Relaxed point defects in InZnAlS4 (P21/m)

Each is one defect in a periodic cell, named by the atoms that it adds and removes. Nearby atoms may have rearranged, and its site needn't be the most stable one. Unless it was free, the lattice is the bulk crystal's, which may come from another functional.

In in place of one S atom (Al8In9S31Zn8, charge -1), loosely relaxed in r2SCAN+rVV10:
56
Lattice="6.5296 -7.5182 0.0085 6.5296 7.5182 0.0085 -0.0476 0 12.1519" pbc="T T T"
S 3.857 -2.805 1.541
S 10.432 -2.712 1.455
S 3.862 0.941 1.465
S 6.887 -4.672 1.554
S 7.021 -0.976 1.619
S 10.33 0.955 1.574
S 7.035 2.876 1.581
S 6.995 6.64 1.571
Zn 2.7 2.899 1.864
Al 5.883 -6.557 2.336
Zn 2.729 -0.933 2.252
Zn 9.262 -0.934 2.35
Al 5.974 0.962 2.258
Zn 9.278 2.856 2.327
Al 5.955 4.751 2.295
Al 5.902 -2.797 2.433
S 9.002 -4.439 4.258
S 6.006 0.882 4.507
S 5.975 -6.586 4.642
S 2.637 -1.031 4.576
S 5.966 4.712 4.604
S 5.925 -2.769 4.74
S 9.246 -0.925 4.697
S 9.187 2.795 4.682
In 4.618 2.751 5.515
In 1.832 1.053 5.692
In 4.856 -4.722 6.078
In 8.197 -2.795 6.125
In 8.145 0.917 6.102
In 8.133 4.636 6.134
In 11.388 -0.959 6.197
In 4.731 -0.949 6.366
S 7.126 -4.737 7.503
S 10.395 -2.934 7.472
S 10.344 0.925 7.524
S 6.852 2.67 7.514
S 7.173 6.62 7.495
S 3.686 -3.067 7.588
S 7.219 -0.991 7.62
In 3.91 1.262 7.886
Al 7.11 -4.713 9.819
Al 7.109 2.747 9.81
Al 7.117 6.54 9.791
Zn 3.725 -2.868 9.92
Zn 10.253 -2.864 9.851
Al 7.168 -0.983 9.89
Zn 10.285 0.922 9.878
Zn 3.747 0.958 10.418
S 6.036 -6.608 10.505
S 6.002 -2.846 10.52
S 6.013 4.653 10.465
S 2.608 -1.026 10.734
S 9.25 -0.968 10.678
S 6.132 0.883 10.72
S 9.165 2.764 10.677
S 2.553 2.92 10.875

In in place of one S atom (Al8In9S31Zn8, charge -3), loosely relaxed in r2SCAN+rVV10:
56
Lattice="6.5296 -7.5182 0.0085 6.5296 7.5182 0.0085 -0.0476 0 12.1519" pbc="T T T"
S 3.904 -2.881 1.474
S 10.441 -2.766 1.474
S 7.069 -1.025 1.546
S 3.904 0.938 1.463
S 7.065 2.895 1.549
S 6.955 -4.735 1.563
S 10.338 0.936 1.612
S 6.964 6.614 1.569
Zn 2.763 -0.984 2.118
Zn 2.754 2.861 2.094
Al 6.039 0.934 2.19
Al 5.896 -6.58 2.386
Al 5.948 -2.845 2.364
Zn 9.287 -0.977 2.373
Zn 9.283 2.845 2.371
Al 5.953 4.724 2.36
S 9.08 -4.485 4.389
S 2.558 -1.143 4.399
S 6.182 0.925 4.392
S 5.967 4.704 4.647
S 5.939 -6.581 4.67
S 5.96 -2.82 4.65
S 9.23 -0.929 4.711
S 9.227 2.808 4.707
In 1.781 0.948 5.806
In 4.743 2.718 5.825
In 4.741 -0.85 5.875
In 8.16 0.941 6.14
In 4.825 -4.673 6.163
In 8.192 -2.824 6.157
In 11.355 -0.968 6.182
In 8.187 4.699 6.155
S 10.339 0.939 7.542
S 6.969 -4.612 7.577
S 3.767 -2.872 7.551
S 10.307 -2.784 7.554
S 7.147 -0.938 7.589
S 7.138 2.81 7.59
S 6.978 6.49 7.577
In 3.785 0.958 7.687
Al 7.054 -4.654 9.84
Al 7.053 6.523 9.841
Zn 3.702 -2.822 9.865
Zn 10.224 -2.835 9.87
Al 7.133 -0.93 9.851
Zn 10.271 0.934 9.879
Al 7.135 2.796 9.85
Zn 3.681 0.937 10.159
S 6.007 -6.581 10.537
S 5.975 -2.776 10.573
S 5.974 4.645 10.566
S 9.202 -0.931 10.695
S 6.095 0.934 10.688
S 9.203 2.799 10.699
S 2.549 -1.03 10.788
S 2.544 2.896 10.801

In in place of one S atom (Al8In9S31Zn8, charge +2, atomic moments summing to 0.6 μB), loosely relaxed in r2SCAN+rVV10:
56
Lattice="6.5296 -7.5182 0.0085 6.5296 7.5182 0.0085 -0.0476 0 12.1519" pbc="T T T"
S 3.846 -2.768 1.488
S 10.384 -2.8 1.459
S 10.412 0.969 1.503
S 7.027 2.832 1.542
S 7.014 -4.654 1.595
S 7.024 -0.912 1.559
S 3.834 0.958 1.638
S 7.058 6.621 1.557
Zn 9.307 -0.903 2.23
Zn 9.306 2.842 2.23
Al 5.948 4.731 2.221
Al 5.95 -6.552 2.322
Al 5.92 -2.773 2.326
Al 6.032 0.965 2.331
Zn 2.697 2.952 2.295
Zn 2.702 -1.015 2.395
S 6.036 4.807 4.533
S 5.994 -6.568 4.633
S 5.957 -2.784 4.636
S 9.211 -0.948 4.603
S 5.966 0.951 4.622
S 2.697 2.786 4.627
S 9.188 2.829 4.606
S 2.725 -0.887 4.727
In 4.918 2.949 5.781
In 4.803 -4.707 6
In 8.187 -2.832 6.013
In 8.211 0.936 6.046
In 11.321 -0.926 6.057
In 1.615 0.961 6.137
In 8.209 4.703 6.06
In 4.866 -0.939 6.197
S 10.354 -2.916 7.43
S 6.97 2.787 7.438
S 6.962 -4.639 7.495
S 3.769 -2.906 7.515
S 7.156 -0.974 7.511
S 10.329 0.93 7.493
S 6.974 6.516 7.505
In 3.664 0.825 8.359
Al 7.055 2.831 9.744
Al 7.039 -4.747 9.775
Zn 10.323 -2.775 9.798
Al 7.098 -1.023 9.793
Al 7.025 6.579 9.786
Zn 3.782 -2.964 9.858
Zn 10.23 0.9 9.855
S 5.824 0.9 10.249
S 2.753 2.646 10.234
S 2.736 -0.856 10.264
S 5.986 -6.597 10.549
S 6.02 -2.873 10.575
S 9.156 -0.991 10.639
S 9.099 2.765 10.625
S 6.011 4.689 10.551
Zn 3.711 0.905 11.528

In in place of one S atom (Al8In9S31Zn8, charge +4, atomic moments summing to 0.6 μB), loosely relaxed in r2SCAN+rVV10:
56
Lattice="6.5296 -7.5182 0.0085 6.5296 7.5182 0.0085 -0.0476 0 12.1519" pbc="T T T"
S 7.065 -4.703 1.55
S 3.857 -2.802 1.475
S 10.386 -2.833 1.484
S 10.384 0.941 1.468
S 7.039 -0.923 1.581
S 7.043 2.807 1.582
S 7.064 6.58 1.551
S 3.842 0.939 1.729
Al 5.938 -6.578 2.222
Al 5.954 -2.824 2.237
Zn 9.322 -0.93 2.243
Zn 9.326 2.814 2.245
Al 5.951 4.702 2.241
Zn 2.706 -1.052 2.339
Zn 2.708 2.932 2.342
Al 6.048 0.943 2.355
S 5.888 -6.576 4.554
S 6.059 -2.933 4.565
S 9.209 -0.957 4.637
S 9.21 2.841 4.641
S 6.054 4.81 4.572
S 2.744 -0.888 4.7
S 5.969 0.939 4.682
S 2.742 2.772 4.7
In 4.966 -1.108 5.851
In 1.464 0.941 5.864
In 4.961 2.982 5.861
In 4.812 -4.711 6.059
In 8.226 -2.807 6.093
In 11.338 -0.924 6.069
In 8.255 0.942 6.064
In 8.226 4.692 6.096
S 7.093 -4.727 7.481
S 10.387 -2.87 7.496
S 3.859 -2.763 7.483
S 7.005 -0.918 7.485
S 10.361 0.944 7.527
S 7.007 2.8 7.486
S 7.09 6.607 7.482
In 3.82 0.94 8.672
Al 7.073 -4.75 9.789
Zn 3.843 -2.93 9.847
Al 7.112 -1.011 9.792
Al 7.111 2.889 9.795
Al 7.072 6.624 9.789
Zn 10.372 -2.711 9.862
Zn 10.277 0.938 9.897
S 2.795 -0.821 10.311
S 5.88 0.939 10.347
S 2.796 2.699 10.314
S 6.032 -6.581 10.583
S 6.062 -2.869 10.564
S 9.163 -0.942 10.633
S 9.164 2.821 10.629
S 6.062 4.746 10.57
Zn 3.709 0.938 11.652

In in place of one S atom (Al8In9S31Zn8, charge -2, atomic moments summing to 0.7 μB), loosely relaxed in r2SCAN+rVV10:
56
Lattice="6.5296 -7.5182 0.0085 6.5296 7.5182 0.0085 -0.0476 0 12.1519" pbc="T T T"
S 3.871 -2.828 1.53
S 10.438 -2.739 1.464
S 3.884 0.936 1.48
S 6.901 -4.707 1.558
S 7.054 -1.017 1.571
S 10.333 0.942 1.599
S 7.05 2.878 1.555
S 6.994 6.628 1.567
Zn 2.713 2.878 1.953
Zn 2.743 -0.943 2.235
Al 6.016 0.934 2.204
Zn 9.278 2.851 2.345
Al 5.961 4.738 2.307
Al 5.89 -6.578 2.366
Al 5.921 -2.821 2.414
Zn 9.276 -0.958 2.373
S 9.022 -4.487 4.299
S 6.12 0.85 4.429
S 2.624 -1.095 4.534
S 5.973 4.7 4.604
S 5.951 -6.597 4.663
S 5.949 -2.797 4.711
S 9.25 -0.951 4.719
S 9.208 2.789 4.693
In 4.698 2.686 5.504
In 1.789 0.978 5.755
In 4.846 -4.7 6.112
In 8.164 0.919 6.127
In 8.159 4.644 6.149
In 8.21 -2.842 6.15
In 11.364 -0.994 6.227
In 4.762 -0.91 6.24
S 10.367 -2.919 7.524
S 10.345 0.93 7.537
S 6.979 2.736 7.534
S 7.079 6.558 7.523
S 7.018 -4.663 7.559
S 3.719 -2.982 7.585
S 7.214 -0.981 7.616
In 3.837 1.248 7.735
Al 7.07 -4.669 9.846
Al 7.118 2.784 9.813
Al 7.085 6.548 9.808
Zn 3.715 -2.834 9.911
Zn 10.223 -2.826 9.864
Al 7.142 -0.942 9.882
Zn 10.277 0.939 9.882
Zn 3.71 0.993 10.223
S 6.017 -6.588 10.531
S 5.994 4.665 10.506
S 5.984 -2.795 10.566
S 2.591 -0.989 10.725
S 9.217 -0.93 10.698
S 6.097 0.926 10.691
S 9.175 2.791 10.688
S 2.537 2.931 10.858

In in place of one Zn atom (Al8In9S32Zn7, charge +1), loosely relaxed in r2SCAN+rVV10:
56
Lattice="6.5296 -7.5182 0.0085 6.5296 7.5182 0.0085 -0.0476 0 12.1519" pbc="T T T"
S 3.856 -2.816 1.539
S 10.384 -2.816 1.547
S 3.857 0.942 1.513
S 10.381 0.943 1.536
S 7.018 -4.7 1.634
S 7.022 -0.94 1.64
S 7.022 2.823 1.64
S 7.018 6.582 1.635
Al 5.926 -6.576 2.333
Al 5.933 -2.819 2.336
Zn 2.755 -0.939 2.274
Zn 9.293 -0.933 2.287
Al 5.938 0.942 2.334
Zn 2.755 2.824 2.272
Zn 9.293 2.821 2.287
Al 5.932 4.702 2.336
S 2.689 -0.932 4.646
S 2.69 2.81 4.644
S 5.963 -6.579 4.653
S 5.978 -2.83 4.654
S 9.217 -0.941 4.659
S 5.964 0.939 4.655
S 9.216 2.821 4.658
S 5.978 4.709 4.654
In 4.834 -0.959 6.05
In 1.635 0.939 6.025
In 4.834 2.835 6.048
In 4.82 -4.701 6.086
In 8.19 -2.818 6.061
In 11.349 -0.942 6.096
In 8.198 0.939 6.063
In 8.19 4.696 6.062
S 7.049 -4.702 7.509
S 3.795 -2.81 7.504
S 10.324 -2.835 7.513
S 7.037 -0.938 7.509
S 3.796 0.937 7.498
S 10.331 0.937 7.518
S 7.038 2.811 7.508
S 7.049 6.576 7.51
Al 7.024 -4.699 9.799
Zn 3.745 -2.879 9.84
Al 7.128 -0.984 9.796
Al 7.127 2.848 9.795
Al 7.024 6.56 9.8
Zn 10.273 -2.784 9.85
Zn 10.262 0.931 9.873
In 3.731 0.932 9.997
S 5.999 -6.587 10.546
S 5.985 -2.812 10.537
S 5.984 4.676 10.538
S 9.177 -0.942 10.645
S 6.113 0.933 10.603
S 9.176 2.802 10.647
S 2.561 -1.056 10.693
S 2.558 2.917 10.696

In in place of one Zn atom (Al8In9S32Zn7, charge -1), relaxed in r2SCAN+rVV10:
56
Lattice="6.5296 -7.5182 0.0085 6.5296 7.5182 0.0085 -0.0476 0 12.1519" pbc="T T T"
S 3.877 -2.86 1.505
S 10.399 -2.824 1.502
S 3.874 0.92 1.468
S 10.375 0.919 1.504
S 7.02 -4.729 1.631
S 7.031 -0.97 1.638
S 7.023 2.81 1.633
S 7.008 6.559 1.622
Zn 2.767 -0.978 2.235
Zn 2.777 2.814 2.249
Al 5.911 -6.602 2.333
Al 5.939 -2.848 2.348
Zn 9.306 -0.958 2.303
Al 5.945 0.92 2.335
Zn 9.299 2.794 2.298
Al 5.926 4.683 2.355
S 5.906 -6.59 4.616
S 5.967 -2.849 4.636
S 2.711 -0.969 4.567
S 5.957 0.924 4.623
S 2.731 2.848 4.596
S 9.232 2.801 4.647
S 5.939 4.674 4.642
S 9.23 -0.946 4.657
In 8.18 -2.83 6.048
In 1.633 0.938 5.959
In 8.166 4.703 6.024
In 4.822 -4.71 6.111
In 4.812 -0.957 6.068
In 11.363 -0.964 6.118
In 8.182 0.935 6.063
In 4.81 2.764 6.124
S 7.027 -4.675 7.531
S 10.305 -2.856 7.523
S 3.763 -2.828 7.497
S 7.055 -0.941 7.524
S 3.723 0.881 7.547
S 10.314 0.927 7.52
S 7.043 2.809 7.533
S 7.033 6.573 7.53
Al 6.981 -4.63 9.795
Zn 3.729 -2.777 9.819
Zn 10.271 -2.797 9.846
Al 7.176 -0.946 9.797
Al 7.175 2.867 9.805
Al 7.002 6.582 9.789
Zn 10.257 0.964 9.866
In 3.8 1.016 10.132
S 5.981 -6.547 10.546
S 5.962 -2.732 10.55
S 5.982 4.675 10.547
S 9.227 -0.933 10.643
S 9.23 2.863 10.641
S 8.992 -4.498 10.749
S 2.502 -1.031 10.705
S 6.293 0.956 10.693

Al in place of one Zn atom (Al17In16S64Zn15, charge +1), relaxed in r2SCAN+rVV10:
112
Lattice="-0.0476 7.5182 12.1519 0.0476 7.5182 -12.1519 -13.0592 7.5182 -0.0171" pbc="T T T"
S -2.622 8.456 -10.641
S -9.159 12.214 -10.633
S -5.991 10.333 -10.542
S -12.515 14.095 -10.542
Zn -3.715 10.336 -9.895
Zn -10.248 14.097 -9.89
Al -0.547 8.457 -9.833
Al -7.077 12.215 -9.838
S -0.525 8.456 -7.517
S -3.794 10.335 -7.519
S -7.038 12.203 -7.524
S -10.311 14.107 -7.507
In -1.665 6.573 -6.077
In -4.821 8.455 -6.098
In -8.18 10.327 -6.076
In -1.665 10.337 -6.077
In -11.355 12.211 -6.113
In -4.82 12.209 -6.101
In -8.169 14.066 -6.095
In -11.387 15.973 -6.127
S -2.688 4.695 -4.654
S -5.963 6.576 -4.656
S -9.215 8.454 -4.658
S -2.685 8.454 -4.656
S -12.493 10.339 -4.667
S -5.963 10.332 -4.657
S -9.217 12.213 -4.668
S -2.688 12.214 -4.655
S -12.496 14.096 -4.672
S -5.97 14.094 -4.661
S -12.496 17.848 -4.672
S -9.222 15.972 -4.643
Al -12.454 10.33 -2.361
Al -12.487 14.099 -2.379
Al -5.93 14.051 -2.367
Al -9.273 15.971 -2.371
Al -12.486 17.843 -2.379
Zn -2.763 4.698 -2.283
Al -5.922 6.581 -2.348
Zn -9.281 8.452 -2.288
Zn -2.767 8.452 -2.289
Al -5.923 10.323 -2.348
Zn -9.26 12.182 -2.315
Zn -2.763 12.207 -2.284
S -7.072 15.971 -1.666
S -0.476 4.697 -1.628
S -7.011 8.452 -1.634
S -0.483 8.453 -1.622
S -7.018 12.201 -1.622
S -0.477 12.208 -1.627
S -10.35 14.144 -1.598
S -10.348 17.798 -1.598
S -3.852 6.576 -1.531
S -10.379 10.34 -1.542
S -3.852 10.329 -1.532
S -3.866 14.098 -1.542
S -2.667 4.698 1.518
S -9.202 8.456 1.522
S -2.668 8.456 1.521
S -9.206 12.218 1.519
S -2.667 12.215 1.518
S -9.206 15.975 1.518
S -6.037 6.58 1.624
S -12.563 10.337 1.61
S -6.037 10.334 1.625
S -12.563 14.097 1.604
S -6.038 14.099 1.61
S -12.563 17.854 1.603
Al -0.592 4.699 2.326
Zn -3.761 6.576 2.261
Al -7.128 8.457 2.327
Al -0.593 8.457 2.329
Zn -10.295 10.334 2.262
Zn -3.761 10.336 2.261
Al -7.125 12.218 2.314
Al -0.592 12.216 2.326
Zn -10.299 14.095 2.27
Zn -3.762 14.095 2.257
Al -7.126 15.976 2.323
Zn -10.299 17.854 2.27
S -0.56 4.694 4.641
S -3.841 6.572 4.637
S -0.558 8.456 4.643
S -10.359 10.323 4.644
S -3.841 10.339 4.637
S -7.086 12.226 4.628
S -0.56 12.219 4.641
S -10.364 14.096 4.636
S -3.842 14.094 4.633
S -7.089 15.974 4.634
S -10.365 17.851 4.636
S -7.108 8.456 4.652
In -4.867 8.455 6.044
In -11.403 12.217 6.039
In -11.403 15.973 6.049
In -1.702 6.575 6.077
In -1.702 10.336 6.077
In -8.217 10.362 6.057
In -4.867 12.219 6.051
In -8.228 14.101 6.076
S -2.738 8.455 7.491
S -6.018 10.332 7.491
S -9.264 12.213 7.485
S -12.541 14.087 7.485
Al -5.978 10.372 9.785
Zn -9.308 12.243 9.838
Al -12.502 14.093 9.792
Zn -2.804 8.453 9.858
S -0.534 8.452 10.523
S -7.066 12.222 10.53
S -3.914 10.326 10.611
S -10.427 14.084 10.611
